Relaxed structures: P3121 GaPO4(0001) on R-3 MgPdF6(0001)

2 cells of GaPO4(0001) on 2 of MgPdF6(0001), with [1-210] along [11-20]; the film is strained by +0.3% and +0.3% in the plane and +0.2% along its normal. The learned potential PET-MAD placed the film on the substrate, for up to three pairs of terminations. DFT then relaxed up to 6 Å on each side of the interface, with the rest of the substrate held and the rest of the film rigid, and the same atoms of each slab alone.

The interface (48 F, 12 Ga, 8 Mg, 48 O, 12 P and 8 Pd atoms), relaxed in r2SCAN+rVV10:
136
Lattice="-2.4295 4.208 0 -7.2885 -4.208 0 0 0 53.76" pbc="T T F"
F -6.688 -0.124 7.426
F -6.54 -2.769 7.49
F -3.874 -1.427 7.456
F -1.579 -0.012 7.538
F -3.978 1.546 7.482
F -1.639 2.712 7.501
Mg -4.817 -2.774 8.414
Pd -7.424 -1.48 8.557
Pd -4.732 2.854 8.561
F -5.697 -1.439 9.628
F -8.123 0.014 9.635
F -5.665 1.364 9.619
F -3.245 -0.092 9.744
F -3.226 2.847 9.75
F -8.089 -2.795 9.775
Mg -4.823 0.008 10.882
Mg -0.026 -0.008 10.921
F -6.415 -2.854 12.018
F -4.123 -1.433 12.018
F -6.468 0.08 12.018
F -1.609 0.08 12.018
F -3.986 1.354 12.018
F -1.694 2.775 12.018
Pd -4.859 -2.805 13.134
Pd -2.429 1.403 13.134
F -5.679 -1.482 14.249
F -8.024 0.031 14.249
F -3.165 0.031 14.249
F -5.732 1.451 14.249
F -0.874 1.451 14.249
F -3.25 2.726 14.249
Mg -7.289 -1.403 15.387
Mg -2.429 -1.403 15.387
F -6.553 -2.836 16.525
F -8.898 -1.323 16.525
F -4.039 -1.323 16.525
F -6.415 -0.049 16.525
F -1.556 -0.049 16.525
F -4.123 1.372 16.525
Pd -4.859 0 17.641
Pd 0 0 17.641
F -5.592 -1.363 18.765
F -8.171 0.049 18.765
F -3.306 0.048 18.754
F -5.675 1.315 18.764
F -0.812 1.323 18.757
F -3.163 2.841 18.757
Mg -4.859 -2.803 19.908
Mg -2.426 1.401 19.905
F -3.946 -1.439 21.037
F -6.451 -2.703 21.082
F -8.855 -1.473 21.086
F -6.597 -0.032 21.085
F -1.664 -0.019 21.051
F -4.025 1.492 21.064
Pd -7.303 -1.412 22.207
Pd -2.419 -1.384 22.17
F -3.308 -0.056 23.209
F -5.723 -1.398 23.276
F -8.286 -0.105 23.277
F -5.575 1.493 23.314
F -3.272 2.817 23.334
F -7.954 -2.8 23.404
Mg -4.913 -0.018 24.47
Ga -2.54 4.135 24.545
O -6.572 0.236 25.371
O -1.672 0.254 25.383
O -8.835 -0.684 25.905
O -3.906 -0.661 25.954
P -7.379 -0.458 26.419
P -2.504 -0.49 26.462
O -6.858 -1.875 26.762
O -4.296 2.341 26.753
O -7.412 0.343 27.731
O -2.424 0.354 27.75
Ga -5.954 -2.426 28.259
Ga -3.462 1.749 28.275
O -4.928 -1.081 28.925
O -2.481 3.129 28.934
O -6.987 -2.937 29.679
O -4.548 1.26 29.665
P -5.088 -0.109 30.1
P -0.228 -0.105 30.103
O -6.561 0.077 30.497
O -1.702 0.077 30.497
O -9.207 -0.652 31.334
O -4.348 -0.652 31.334
Ga -7.508 -0.481 31.96
Ga -2.649 -0.481 31.96
O -6.8 -2.033 32.588
O -4.37 2.175 32.588
O -7.501 0.613 33.426
O -2.642 0.613 33.426
P -5.948 -2.395 33.808
P -3.519 1.813 33.808
O -5.032 -1.228 34.21
O -2.602 2.98 34.21
O -6.862 -2.743 34.989
O -4.433 1.465 34.989
Ga -5.078 -0.098 35.65
Ga -0.219 -0.098 35.65
O -6.766 0.13 36.289
O -1.907 0.13 36.289
O -8.972 -0.689 37.093
O -4.113 -0.689 37.093
P -7.504 -0.478 37.487
P -2.646 -0.478 37.487
O -6.954 -1.856 37.878
O -4.524 2.352 37.878
O -7.348 0.468 38.683
O -2.489 0.468 38.683
Ga -5.96 -2.392 39.322
Ga -3.53 1.816 39.322
O -4.928 -1.052 39.981
O -2.499 3.156 39.981
O -6.954 -2.922 40.765
O -4.525 1.286 40.765
P -5.084 -0.09 41.164
P -0.225 -0.09 41.164
O -6.538 0.072 41.635
O -1.692 0.082 41.553
O -9.184 -0.66 42.361
O -4.296 -0.652 42.363
Ga -2.614 -0.447 43.035
Ga -7.563 -0.472 43.109
O -4.436 2.143 43.742
O -6.868 -2.002 43.806
O -7.176 0.98 44.349
O -2.467 0.756 44.375
P -3.161 2.051 44.846
O -2.308 3.233 44.949
P -5.883 -2.142 44.994
O -5.003 -0.844 45.025
Ga -5.434 0.925 45.029
O -4.116 1.689 46.048
O -6.33 -2.628 46.284

The strained slab of P3121 GaPO4(0001) alone (12 Ga, 48 O and 12 P atoms), relaxed in r2SCAN+rVV10:
72
Lattice="-2.4295 4.208 0 -7.2885 -4.208 0 0 0 34.56" pbc="T T F"
O -7.147 -0.263 6.624
O -2.265 -0.086 6.893
O -9.324 -0.603 7.923
P -7.757 -0.473 7.92
Ga -0.918 0.657 7.894
O -4.473 -0.921 8.053
P -3.019 -0.751 8.105
O -7.356 -2.005 8.519
O -4.648 2.213 8.54
O -7.377 0.422 9.13
O -2.448 0.398 9.209
Ga -5.898 -2.374 9.779
Ga -3.554 1.732 9.897
O -4.938 -1.124 10.631
O -2.528 3.053 10.607
O -6.95 -3.008 11.205
O -4.542 1.234 11.332
P -0.224 -0.125 11.741
P -5.095 -0.12 11.773
O -6.557 0.086 12.154
O -1.698 0.086 12.154
O -9.203 -0.643 12.991
O -4.344 -0.643 12.991
Ga -7.504 -0.471 13.617
Ga -2.645 -0.471 13.617
O -6.795 -2.024 14.246
O -4.366 2.184 14.246
O -7.497 0.622 15.084
O -2.638 0.622 15.084
P -5.944 -2.386 15.465
P -3.515 1.822 15.465
O -5.028 -1.219 15.867
O -2.598 2.989 15.867
O -6.858 -2.733 16.646
O -4.429 1.474 16.646
Ga -5.074 -0.089 17.307
Ga -0.215 -0.089 17.307
O -6.762 0.139 17.946
O -1.903 0.139 17.946
O -8.968 -0.68 18.751
O -4.109 -0.68 18.751
P -7.5 -0.469 19.145
P -2.642 -0.469 19.145
O -6.95 -1.846 19.535
O -4.52 2.362 19.535
O -7.344 0.477 20.341
O -2.485 0.477 20.341
Ga -5.956 -2.383 20.979
Ga -3.526 1.825 20.979
O -4.924 -1.043 21.639
O -2.495 3.165 21.639
O -6.95 -2.913 22.423
O -4.521 1.295 22.423
P -5.08 -0.08 22.822
P -0.221 -0.08 22.822
O -1.688 0.091 23.21
O -6.534 0.081 23.293
O -9.18 -0.651 24.019
O -4.292 -0.643 24.02
Ga -2.61 -0.438 24.693
Ga -7.559 -0.463 24.767
O -4.432 2.153 25.399
O -6.864 -1.993 25.463
O -2.463 0.766 26.032
O -7.172 0.989 26.006
P -3.157 2.061 26.503
O -2.304 3.242 26.606
P -5.879 -2.133 26.652
O -4.999 -0.835 26.683
Ga -5.43 0.934 26.686
O -4.112 1.698 27.706
O -6.326 -2.618 27.942
